Relaxed structures from a DFT study of Be on Ga's site at the As core of the 90° Shockley partial in GaAs (F-43m)

They can include metastable forms and reference structures, such as a clean host or a free molecule. Learned potentials proposed many of the starting structures, and made any amorphous part.

The defect in the dipole's cell (As288BeGa287, charge -1), relaxed in r2SCAN:
576
Lattice="19.6274 -19.6999 0.0151 21.968 19.6999 -0.0305 0 0 16.0337" pbc="T T T"
As 20.43 -16.824 0.01
Ga 22.722 -15.994 0.01
As 15.68 -13.53 0.01
As 22.626 -13.536 0.007
Ga 18.002 -12.708 0.011
As 10.981 -10.25 0.022
As 17.973 -10.248 0.007
Ga 20.295 -9.43 0.004
As 20.333 -6.973 0.004
Ga 8.595 -6.114 0.017
Ga 15.708 -6.138 0
Ga 29.5 -6.132 0.004
As 8.503 -3.657 0.017
Ga 3.806 -2.865 0.015
Ga 18.2 -2.87 -0.001
As 18.539 -0.425 0
Ga 1.101 0.416 0.022
As 35.442 2.825 0.004
As 21.147 2.868 -0.005
As 14.361 3 -0.01
Ga 16.644 3.749 -0.001
Ga 23.48 3.703 -0.008
Ga 37.752 3.71 -0.012
As 30.602 6.104 0.03
As 16.711 6.185 0.005
As 23.585 6.16 -0.002
Ga 19.005 6.989 -0.002
Ga 25.915 6.972 0.002
Ga 32.937 6.959 0
As 12.13 9.415 -0.016
As 19.022 9.436 0.003
As 25.948 9.435 -0.001
Ga 14.426 10.207 0.025
Ga 21.319 10.263 -0.006
Ga 28.273 10.262 0.011
As 21.278 12.719 -0.009
As 28.246 12.727 -0.006
Ga 16.679 13.463 -0.01
Ga 23.58 13.543 -0.012
As 23.469 15.999 -0.021
Ga 18.838 16.797 -0.02
As 3.443 -0.414 0.078
Ga 7.908 0.4 0.057
Ga 30.58 3.615 0.082
As 14.397 12.644 0.067
Ga 31.805 -3.036 0.207
Ga 13.891 0.618 0.269
As 32.413 -0.643 0.72
Ga 11.647 0.61 1.301
As 34.707 -0.618 1.738
Ga 12.181 -6.048 1.943
As 12.244 -3.566 1.851
As 28.784 -0.48 1.931
Ga 24.341 0.416 1.918
As 10.971 2.931 1.894
Ga 8.705 7.017 1.943
As 16.979 -16.816 2.011
Ga 19.285 -15.985 2.016
As 19.171 -13.532 2.012
As 26.047 -13.503 1.987
Ga 14.47 -12.743 2.016
Ga 21.478 -12.712 2.009
As 14.468 -10.26 2.009
As 21.444 -10.258 2.006
As 28.306 -10.253 1.984
Ga 30.611 -9.491 1.994
Ga 9.817 -9.387 2.03
Ga 16.804 -9.431 2.013
Ga 23.746 -9.428 2.004
As 30.593 -7.063 1.989
As 16.846 -6.963 2.018
As 23.777 -6.978 2.002
As 9.829 -6.894 2.017
Ga 19.186 -6.151 2.009
Ga 26.084 -6.166 1.991
As 5.022 -3.668 2.027
As 19.321 -3.692 2.012
As 26.175 -3.713 1.986
Ga 28.492 -2.95 1.955
Ga 35.085 -3.038 2.001
Ga 21.667 -2.862 1.989
Ga 14.69 -2.808 1.978
As 21.982 -0.412 1.982
Ga 17.506 0.409 2.031
Ga 39.263 0.429 1.971
As 4.238 2.873 1.999
As 17.72 2.867 2.004
As 24.643 2.867 1.985
Ga 34.147 3.571 2.008
Ga 20.025 3.695 2.002
Ga 27.019 3.655 1.988
Ga 6.493 3.756 1.959
Ga 13.214 3.821 1.968
As 27.092 6.13 1.998
As 34.1 6.074 1.995
As 13.27 6.24 2
As 20.13 6.152 2.003
Ga 29.437 6.942 2.04
Ga 15.575 6.984 2.01
Ga 22.438 6.985 2.002
As 15.579 9.419 2.025
As 22.472 9.444 2.001
As 29.463 9.432 2.014
Ga 17.868 10.24 2.008
Ga 24.787 10.27 2.001
As 17.827 12.687 2.006
As 24.759 12.732 1.996
Ga 20.111 13.523 1.996
Ga 27.077 13.571 2.002
As 19.998 15.976 1.984
Ga 22.277 16.816 1.981
As 21.951 19.273 1.985
Ga 32.88 -6.3 2.113
Ga 7.344 -2.79 2.064
As 15.214 -0.398 2.06
Ga 4.645 0.424 2.065
As 31.705 2.768 2.135
As 32.833 -3.87 2.227
As 7.029 -0.337 2.202
Ga 31.022 0.389 2.444
As 11.757 -0.359 3.633
Ga 11.195 -2.748 3.913
As 38.066 -0.43 3.914
Ga 27.651 0.393 3.89
Ga 35.678 0.409 3.876
Ga 9.859 3.804 3.922
As 9.846 6.235 3.939
As 20.438 -16.824 4.018
Ga 22.731 -15.994 4.021
As 15.675 -13.543 4.015
As 22.62 -13.544 4.014
Ga 17.999 -12.718 4.014
Ga 24.912 -12.719 4.006
As 10.982 -10.26 4.027
As 17.974 -10.259 4.013
As 24.868 -10.274 4.006
Ga 27.163 -9.473 3.995
Ga 13.306 -9.385 4.005
Ga 20.294 -9.44 4.01
As 20.333 -6.983 4.009
As 27.16 -7.042 4.001
As 13.327 -6.896 3.983
Ga 29.47 -6.327 4.005
Ga 22.649 -6.154 4.003
Ga 15.686 -6.108 4.019
Ga 8.673 -5.999 4.027
As 29.451 -3.914 3.983
As 36.222 -3.769 4.027
As 22.769 -3.699 4
As 15.786 -3.642 4.028
As 8.7 -3.491 4.031
Ga 3.78 -2.877 4.019
Ga 18.173 -2.851 4.014
Ga 25.088 -2.881 3.988
As 3.439 -0.422 4.017
As 25.35 -0.425 3.97
Ga 1.121 0.421 3.995
Ga 14.057 0.397 4.046
Ga 20.882 0.416 4.019
As 28.151 2.822 4.023
As 14.287 2.871 3.956
As 21.161 2.869 4.002
As 35.411 2.855 3.995
As 7.575 2.999 3.988
Ga 16.583 3.682 4.001
Ga 23.494 3.698 3.993
Ga 37.749 3.698 3.978
As 16.682 6.137 4.012
As 23.599 6.161 4
Ga 32.939 6.945 4.008
Ga 12.136 7.024 4
Ga 18.982 6.959 4.006
Ga 25.931 6.982 4
As 19.01 9.412 4.007
As 12.124 9.451 4.003
As 25.971 9.454 4.001
Ga 14.435 10.196 4.037
Ga 21.307 10.249 4.006
Ga 28.301 10.301 4.01
As 21.268 12.705 4.001
As 28.306 12.786 4
Ga 16.68 13.481 4.018
Ga 23.569 13.531 3.997
As 23.45 15.986 3.988
Ga 18.837 16.816 3.979
As 18.53 -0.407 4.074
Ga 30.569 3.606 4.131
As 30.596 6.095 4.073
As 14.416 12.624 4.077
Ga 31.661 -3.05 4.24
Ga 8.07 0.61 4.288
As 31.149 -0.642 4.767
Ga 10.309 0.6 5.326
As 28.849 -0.626 5.76
As 34.768 -0.483 5.929
Ga 39.242 0.417 5.928
As 10.941 2.924 5.904
As 16.956 -16.825 6.016
Ga 19.269 -15.997 6.02
As 19.161 -13.541 6.022
As 26.045 -13.503 6.025
Ga 14.507 -12.702 6.019
Ga 21.47 -12.722 6.02
As 21.434 -10.267 6.018
As 28.309 -10.258 6.001
As 14.486 -10.233 6.006
Ga 30.609 -9.479 6.029
Ga 9.818 -9.392 6.03
Ga 16.819 -9.422 6.015
Ga 23.737 -9.442 6.009
As 30.599 -7.051 6.036
As 16.858 -6.963 6.009
As 23.759 -6.994 6.012
As 9.829 -6.9 6.029
Ga 19.194 -6.152 6.012
Ga 26.066 -6.203 6.009
Ga 12.177 -6.05 6.008
As 26.129 -3.758 6.009
As 4.997 -3.699 6.015
As 19.325 -3.697 6.008
As 12.232 -3.563 6.005
Ga 28.429 -3.032 5.985
Ga 21.663 -2.867 6.008
Ga 35.067 -2.948 6.019
Ga 7.304 -2.81 6.014
As 21.994 -0.419 6.017
Ga 24.315 0.431 5.997
As 4.234 2.877 6.013
As 17.7 2.863 6.011
As 24.625 2.879 6.009
Ga 13.232 3.716 5.969
Ga 20.019 3.683 6.004
Ga 26.982 3.691 6.003
Ga 34.23 3.687 6.038
Ga 6.499 3.757 6.018
As 20.125 6.144 6.009
As 13.255 6.167 5.99
As 27.08 6.155 6.015
As 34.153 6.152 6.012
Ga 8.71 7.005 5.962
Ga 15.554 6.959 6.017
Ga 22.437 6.972 6.004
Ga 29.422 6.97 6.05
As 15.571 9.4 6.038
As 22.469 9.432 6.007
As 29.457 9.449 6.023
Ga 17.865 10.22 6.012
Ga 24.785 10.254 6.005
As 17.833 12.666 6.01
As 24.75 12.714 6
Ga 20.11 13.528 6.002
Ga 27.065 13.547 5.997
As 19.995 15.986 5.989
Ga 22.278 16.825 5.99
As 21.969 19.285 5.965
Ga 32.894 -6.291 6.093
Ga 14.648 -2.781 6.056
As 6.748 -0.4 6.094
Ga 4.467 0.414 6.055
Ga 17.332 0.417 6.071
As 32.857 -3.858 6.176
As 14.936 -0.331 6.197
As 31.905 2.82 6.153
Ga 32.538 0.433 6.465
As 10.199 -0.386 7.636
Ga 10.816 -2.774 7.912
As 25.511 -0.425 7.939
Ga 27.907 0.405 7.906
Ga 35.92 0.387 7.885
Ga 9.874 3.773 7.925
As 20.43 -16.825 8.027
Ga 22.722 -15.996 8.027
As 15.679 -13.531 8.028
As 22.624 -13.539 8.024
Ga 18.001 -12.709 8.028
Ga 24.907 -12.677 8.016
As 10.981 -10.251 8.039
As 17.971 -10.249 8.025
As 24.88 -10.235 8.016
Ga 13.315 -9.414 8.015
Ga 20.293 -9.433 8.023
Ga 27.185 -9.433 8.005
As 20.329 -6.975 8.023
As 27.202 -6.988 8.018
As 13.358 -6.941 7.99
Ga 22.649 -6.152 8.021
Ga 29.507 -6.196 8.037
Ga 8.595 -6.114 8.034
Ga 15.708 -6.138 8.018
As 36.214 -3.795 8.01
As 8.503 -3.658 8.034
As 15.839 -3.683 8.013
As 22.773 -3.693 8.018
As 29.551 -3.741 8.045
Ga 3.805 -2.865 8.031
Ga 18.203 -2.87 8.02
Ga 25.096 -2.869 8.017
As 18.54 -0.425 8.017
As 38.218 -0.438 7.966
Ga 1.1 0.415 8.038
Ga 20.863 0.417 8.002
As 28.188 2.848 7.986
As 35.441 2.825 8.022
As 7.63 2.88 7.999
As 21.147 2.868 8.013
As 14.361 3.001 8.006
Ga 16.645 3.749 8.016
Ga 23.48 3.702 8.013
Ga 37.752 3.71 8.005
As 30.602 6.102 8.049
As 9.841 6.206 7.961
As 16.711 6.184 8.021
As 23.585 6.159 8.015
Ga 12.138 6.986 7.993
Ga 19.005 6.989 8.014
Ga 25.916 6.969 8.022
Ga 32.937 6.958 8.018
As 12.128 9.417 8.007
As 19.022 9.436 8.019
As 25.948 9.433 8.017
Ga 14.426 10.206 8.043
Ga 21.319 10.263 8.011
Ga 28.273 10.261 8.028
As 21.277 12.719 8.007
As 28.246 12.726 8.011
Ga 16.68 13.463 8.008
Ga 23.58 13.543 8.005
As 23.468 15.998 7.995
Ga 18.836 16.796 7.999
As 3.443 -0.415 8.095
Ga 7.908 0.399 8.074
Ga 30.587 3.613 8.107
As 14.398 12.644 8.087
Ga 31.862 -3.022 8.24
Ga 13.892 0.618 8.285
As 32.416 -0.628 8.751
Ga 11.647 0.61 9.318
As 34.713 -0.62 9.76
As 12.244 -3.566 9.868
As 10.971 2.931 9.911
As 16.979 -16.816 10.029
Ga 19.285 -15.985 10.032
As 19.171 -13.532 10.029
As 26.047 -13.504 10.005
Ga 14.47 -12.744 10.034
Ga 21.478 -12.713 10.026
As 14.468 -10.26 10.026
As 21.443 -10.259 10.024
As 28.306 -10.254 10.007
Ga 30.611 -9.492 10.022
Ga 9.817 -9.387 10.047
Ga 16.804 -9.431 10.032
Ga 23.745 -9.429 10.024
As 30.595 -7.065 10.036
As 16.846 -6.963 10.036
As 23.774 -6.979 10.024
As 9.829 -6.895 10.033
Ga 19.186 -6.151 10.03
Ga 26.082 -6.169 10.025
Ga 12.181 -6.048 9.96
As 5.022 -3.668 10.043
As 19.322 -3.692 10.036
As 26.171 -3.716 10.023
Ga 35.083 -3.041 10.032
Ga 21.667 -2.862 10.029
Ga 14.69 -2.808 9.995
As 28.783 -0.491 9.974
As 21.98 -0.412 10.002
Ga 17.507 0.409 10.048
Ga 24.338 0.418 9.956
Ga 39.264 0.429 9.99
As 4.238 2.873 10.016
As 17.72 2.867 10.02
As 24.643 2.867 10.006
Ga 34.146 3.57 10.028
Ga 20.024 3.695 10.021
Ga 27.019 3.653 10.026
Ga 6.493 3.756 9.977
Ga 13.214 3.821 9.985
As 27.092 6.128 10.021
As 34.1 6.073 10.013
As 13.27 6.24 10.018
As 20.13 6.152 10.019
Ga 8.705 7.016 9.961
Ga 15.575 6.984 10.026
Ga 22.438 6.985 10.02
As 15.579 9.419 10.042
As 22.472 9.444 10.018
As 29.463 9.431 10.032
Ga 17.868 10.24 10.024
Ga 24.787 10.27 10.018
As 17.827 12.687 10.024
As 24.759 12.732 10.013
Ga 20.111 13.522 10.013
Ga 27.077 13.57 10.018
As 19.998 15.976 10.001
Ga 22.277 16.816 9.998
As 21.952 19.273 10.003
Ga 32.881 -6.297 10.133
Ga 28.489 -2.961 10.087
Ga 7.344 -2.79 10.08
As 15.215 -0.398 10.076
Ga 4.645 0.424 10.082
Ga 29.437 6.941 10.06
As 7.029 -0.337 10.219
As 31.706 2.762 10.16
As 32.83 -3.87 10.274
Ga 31.018 0.382 10.495
As 11.757 -0.359 11.649
Ga 11.194 -2.748 11.929
As 38.066 -0.43 11.933
Ga 35.678 0.409 11.898
Ga 9.859 3.804 11.94
As 20.439 -16.823 12.035
Ga 22.731 -15.992 12.038
As 15.676 -13.543 12.032
As 22.621 -13.542 12.031
Ga 18 -12.717 12.032
Ga 24.912 -12.716 12.024
As 10.982 -10.261 12.044
As 17.975 -10.258 12.03
As 24.87 -10.271 12.025
Ga 27.163 -9.462 12.016
Ga 13.305 -9.385 12.022
Ga 20.296 -9.438 12.029
As 20.336 -6.982 12.028
As 27.164 -7.035 12.029
As 13.326 -6.896 12
Ga 29.461 -6.269 12.032
Ga 15.685 -6.108 12.037
Ga 22.652 -6.149 12.029
Ga 8.673 -5.999 12.044
As 22.791 -3.698 12.028
As 15.784 -3.642 12.046
As 8.7 -3.491 12.047
Ga 3.78 -2.877 12.036
Ga 18.171 -2.85 12.035
As 3.44 -0.421 12.034
As 25.352 -0.435 11.99
Ga 1.122 0.421 12.012
Ga 20.882 0.416 12.041
Ga 27.663 0.364 11.963
As 14.287 2.87 11.972
As 21.16 2.869 12.02
As 35.412 2.855 12.014
As 7.575 2.999 12.006
Ga 16.583 3.682 12.018
Ga 23.494 3.698 12.015
Ga 37.749 3.698 11.995
As 16.682 6.137 12.028
As 9.847 6.235 11.958
As 23.599 6.162 12.018
Ga 32.938 6.944 12.026
Ga 12.136 7.022 12.019
Ga 18.982 6.959 12.022
Ga 25.93 6.984 12.02
As 12.125 9.448 12.027
As 19.01 9.412 12.024
As 25.97 9.456 12.018
Ga 21.307 10.249 12.022
Ga 28.301 10.302 12.027
As 21.268 12.705 12.017
As 28.306 12.787 12.016
Ga 16.679 13.48 12.036
Ga 23.569 13.532 12.014
As 23.451 15.987 12.004
Ga 18.841 16.817 11.998
As 36.227 -3.769 12.05
Ga 25.125 -2.899 12.066
As 18.53 -0.407 12.092
Ga 14.057 0.396 12.063
As 28.155 2.803 12.052
As 30.596 6.094 12.091
Ga 14.435 10.197 12.054
As 14.415 12.624 12.096
As 29.376 -3.869 12.151
Ga 30.567 3.604 12.154
Ga 31.613 -3.061 12.278
Ga 8.07 0.609 12.305
As 31.11 -0.657 12.809
Ga 10.31 0.6 13.343
As 28.801 -0.79 13.779
As 34.759 -0.482 13.944
Ga 39.242 0.418 13.946
As 10.941 2.923 13.921
As 16.958 -16.824 14.034
Ga 19.271 -15.994 14.037
As 19.164 -13.538 14.039
As 26.046 -13.502 14.041
Ga 14.507 -12.701 14.036
Ga 21.474 -12.716 14.037
As 21.442 -10.259 14.035
As 28.309 -10.256 14.018
As 14.486 -10.233 14.023
Ga 30.607 -9.467 14.046
Ga 9.818 -9.391 14.047
Ga 16.819 -9.422 14.032
Ga 23.746 -9.424 14.026
As 16.859 -6.963 14.026
As 23.783 -6.974 14.029
As 9.829 -6.899 14.045
Ga 19.195 -6.151 14.03
Ga 26.082 -6.13 14.025
Ga 12.177 -6.05 14.024
As 4.997 -3.698 14.032
As 19.326 -3.697 14.025
As 26.309 -3.703 14.026
As 12.231 -3.563 14.022
Be 28.448 -3.029 13.995
Ga 21.668 -2.87 14.026
Ga 35.061 -2.947 14.035
Ga 7.305 -2.809 14.031
As 21.996 -0.421 14.034
Ga 24.32 0.426 14.017
As 4.234 2.878 14.03
As 17.699 2.863 14.028
As 24.627 2.877 14.026
Ga 13.233 3.715 13.986
Ga 20.018 3.684 14.021
Ga 26.986 3.69 14.022
Ga 6.499 3.759 14.035
As 20.125 6.145 14.026
As 13.256 6.164 14.007
As 27.08 6.154 14.031
As 34.154 6.152 14.028
Ga 8.71 7.008 13.979
Ga 15.555 6.959 14.034
Ga 22.437 6.973 14.021
As 22.469 9.433 14.023
As 29.457 9.451 14.039
Ga 17.865 10.219 14.028
Ga 24.784 10.256 14.022
As 17.834 12.666 14.027
As 24.749 12.716 14.016
Ga 20.111 13.528 14.019
Ga 27.065 13.548 14.014
As 19.999 15.986 14.006
Ga 22.281 16.825 14.007
As 21.969 19.286 13.982
As 30.591 -7.042 14.053
Ga 32.885 -6.286 14.109
Ga 14.646 -2.78 14.073
As 6.748 -0.4 14.111
Ga 4.468 0.415 14.072
Ga 17.331 0.417 14.088
Ga 34.229 3.687 14.055
Ga 29.421 6.972 14.066
As 15.572 9.4 14.055
As 32.854 -3.856 14.193
As 14.935 -0.33 14.213
As 31.907 2.82 14.17
Ga 32.521 0.427 14.474
As 10.199 -0.386 15.653
Ga 27.933 0.374 15.848
As 29.491 -3.684 15.916
Ga 10.816 -2.773 15.929
Ga 35.915 0.386 15.897
Ga 9.874 3.773 15.941
Ga 24.908 -12.672 16.032
As 24.884 -10.23 16.031
Ga 13.315 -9.414 16.031
Ga 27.187 -9.419 16.019
As 27.209 -6.977 16.023
As 13.357 -6.941 16.007
Ga 22.653 -6.148 16.029
As 36.219 -3.796 16.02
As 15.837 -3.682 16.028
As 22.795 -3.692 16.025
Ga 25.134 -2.886 15.973
As 25.522 -0.432 15.954
As 38.215 -0.437 15.982
Ga 20.863 0.417 16.016
As 28.192 2.83 15.994
As 7.63 2.88 16.015
As 9.841 6.206 15.977
Ga 12.138 6.985 16.008
